Relaxed crystal structures

Hf2Mo3Si (P63/mmc), relaxed in r2SCAN:
{"group": "P6_3/mmc", "cell": {"a": 5.259, "c": 8.597}, "sites": [["Hf", "4f", "1/3", "2/3", 0.0634], ["Mo", "6h", 0.8292, 0.6584, 0.25], ["Si", "2a", 0, 0, 0]]}

Hf2Nb9Tc (P4/mmm), relaxed in r2SCAN:
{"group": "P4/mmm", "cell": {"a": 3.306, "c": 20.017}, "sites": [["Tc", "1a", 0, 0, 0], ["Hf", "2h", 0.5, 0.5, 0.0778], ["Nb", "2g", 0, 0, 0.1746], ["Nb", "2h", 0.5, 0.5, 0.2522], ["Nb", "2g", 0, 0, 0.3341], ["Nb", "2h", 0.5, 0.5, 0.4186], ["Nb", "1b", 0, 0, 0.5]]}

Hf2Nb5Tc (P4/mmm), relaxed in r2SCAN:
{"group": "P4/mmm", "cell": {"a": 3.316, "c": 13.342}, "sites": [["Tc", "1a", 0, 0, 0], ["Hf", "2h", 0.5, 0.5, 0.1167], ["Nb", "2g", 0, 0, 0.2622], ["Nb", "2h", 0.5, 0.5, 0.3747], ["Nb", "1b", 0, 0, 0.5]]}

Hf2Ti2Nb7Co (P4/mmm), relaxed in r2SCAN:
{"group": "P4/mmm", "cell": {"a": 3.287, "c": 19.781}, "sites": [["Co", "1a", 0, 0, 0], ["Hf", "2h", 0.5, 0.5, 0.0783], ["Nb", "2g", 0, 0, 0.1716], ["Nb", "2h", 0.5, 0.5, 0.2491], ["Ti", "2g", 0, 0, 0.332], ["Nb", "2h", 0.5, 0.5, 0.4194], ["Nb", "1b", 0, 0, 0.5]]}

HfNb4Mo (P4/mmm), relaxed in PBEsol:
{"group": "P4/mmm", "cell": {"a": 3.245, "c": 10.06}, "sites": [["Hf", "1a", 0, 0, 0], ["Nb", "2h", 0.5, 0.5, 0.1826], ["Nb", "2g", 0, 0, 0.343], ["Mo", "1d", 0.5, 0.5, 0.5]]}

Hf2Nb7V2Tc (P4/mmm), relaxed in r2SCAN:
{"group": "P4/mmm", "cell": {"a": 3.278, "c": 19.658}, "sites": [["Tc", "1a", 0, 0, 0], ["Hf", "2h", 0.5, 0.5, 0.0798], ["Nb", "2g", 0, 0, 0.1777], ["Nb", "2h", 0.5, 0.5, 0.2592], ["V", "2g", 0, 0, 0.3366], ["Nb", "2h", 0.5, 0.5, 0.4168], ["Nb", "1b", 0, 0, 0.5]]}

HfTiNb3Tc (P4mm), relaxed in PBEsol:
{"group": "P4mm", "cell": {"a": 3.222, "c": 9.886}, "sites": [["Tc", "1a", 0, 0, 0], ["Hf", "1b", 0.5, 0.5, 0.1628], ["Nb", "1a", 0, 0, 0.3568], ["Nb", "1b", 0.5, 0.5, 0.5173], ["Nb", "1a", 0, 0, 0.6784], ["Ti", "1b", 0.5, 0.5, 0.858]]}

Hf2Nb9Tc (Pmm2), relaxed in r2SCAN:
{"group": "Pmm2", "cell": {"a": 3.317, "b": 4.708, "c": 14.015}, "sites": [["Tc", "1a", 0, 0, 0], ["Hf", "1d", 0.5, 0.5, 0.0066], ["Nb", "1b", 0, 0.5, 0.1901], ["Hf", "1c", 0.5, 0, 0.1613], ["Nb", "1a", 0, 0, 0.3432], ["Nb", "1d", 0.5, 0.5, 0.344], ["Nb", "1b", 0, 0.5, 0.5087], ["Nb", "1c", 0.5, 0, 0.5097], ["Nb", "1a", 0, 0, 0.6755], ["Nb", "1d", 0.5, 0.5, 0.6722], ["Nb", "1b", 0, 0.5, 0.8301], ["Nb", "1c", 0.5, 0, 0.8457]]}

HfNb4Mo (Pmma), relaxed in r2SCAN:
{"group": "Pmma", "cell": {"a": 4.77, "b": 3.315, "c": 13.787}, "sites": [["Hf", "2e", 0.25, 0, 0.0789], ["Nb", "2f", 0.25, 0.5, 0.2579], ["Nb", "2e", 0.25, 0, 0.4175], ["Nb", "2f", 0.25, 0.5, 0.582], ["Nb", "2e", 0.25, 0, 0.7545], ["Mo", "2f", 0.25, 0.5, 0.905]]}

Hf2Nb5Tc (Pmm2), relaxed in r2SCAN:
{"group": "Pmm2", "cell": {"a": 3.305, "b": 4.704, "c": 9.436}, "sites": [["Tc", "1a", 0, 0, 0], ["Hf", "1d", 0.5, 0.5, 0.01], ["Nb", "1b", 0, 0.5, 0.2813], ["Hf", "1c", 0.5, 0, 0.2416], ["Nb", "1a", 0, 0, 0.5145], ["Nb", "1d", 0.5, 0.5, 0.511], ["Nb", "1b", 0, 0.5, 0.7476], ["Nb", "1c", 0.5, 0, 0.7719]]}

Hf2Nb9Tc (Pmma), relaxed in r2SCAN:
{"group": "Pmma", "cell": {"a": 4.703, "b": 3.306, "c": 28.158}, "sites": [["Hf", "2e", 0.25, 0, 0.0379], ["Nb", "2f", 0.25, 0.5, 0.1267], ["Nb", "2e", 0.25, 0, 0.2057], ["Nb", "2f", 0.25, 0.5, 0.2862], ["Nb", "2e", 0.25, 0, 0.3699], ["Hf", "2f", 0.25, 0.5, 0.4598], ["Nb", "2e", 0.25, 0, 0.5521], ["Nb", "2f", 0.25, 0.5, 0.6296], ["Nb", "2e", 0.25, 0, 0.7108], ["Nb", "2f", 0.25, 0.5, 0.7958], ["Nb", "2e", 0.25, 0, 0.8811], ["Tc", "2f", 0.25, 0.5, 0.9569]]}

Hf2Nb9Tc (C2/m), relaxed in r2SCAN:
{"group": "C2/m", "cell": {"a": 4.651, "b": 4.702, "c": 20.023, "beta": 91.95}, "sites": [["Tc", "2a", 0, 0, 0], ["Hf", "4i", 0.5129, 0, 0.0779], ["Nb", "4i", 0.0262, 0, 0.1747], ["Nb", "4i", 0.5154, 0, 0.2522], ["Nb", "4i", 0.0041, 0, 0.3344], ["Nb", "4i", 0.4991, 0, 0.4186], ["Nb", "2c", 0, 0, 0.5]]}
